Relaxed point defects in AgInO2 (R-3m)

Each is one defect in a periodic cell, named by the atoms that it adds and removes. Nearby atoms may have rearranged, and its site needn't be the most stable one. Unless it was free, the lattice is the bulk crystal's, which may come from another functional.

One interstitial H atom (Ag9HIn9O18), relaxed in r2SCAN with the lattice free:
37
Lattice="4.9359 0.8643 6.3522 4.9359 -0.8643 -6.3522 0 9.4648 6.2266" pbc="T T T"
In 4.958 1 -3.256
O 3.267 0.051 -2.154
O 6.608 0.086 -2.189
O 4.945 2.915 -2.161
Ag 6.608 0.628 -0.112
Ag 4.925 2.936 -0.057
Ag 3.339 5.678 -0.061
O 1.673 2.837 2.035
O 4.992 2.807 2.048
O 8.225 2.807 2.048
O 3.309 5.686 2.037
O 6.608 5.687 2.022
O 4.935 8.519 1.968
In 3.323 1.865 3.096
In 1.673 4.723 3.136
In 4.963 4.745 3.103
In 8.254 4.745 3.103
In 6.608 7.612 3.066
In 6.608 1.96 3.224
In 3.367 7.571 3.16
O 5.014 0.916 4.198
O 3.336 3.779 4.191
O 6.608 3.844 4.223
O 4.993 6.642 4.2
O 8.224 6.642 4.2
O 1.673 6.663 4.185
Ag 0.037 9.451 6.207
Ag 3.308 9.451 6.207
Ag 3.356 3.8 6.295
Ag 6.608 3.79 6.31
Ag 4.942 6.543 6.291
Ag 1.673 6.614 6.283
H 6.608 8.266 7.623
O 6.608 9.087 8.153
O 3.346 9.384 8.321
O 4.972 6.551 8.389
In 4.914 8.435 9.512
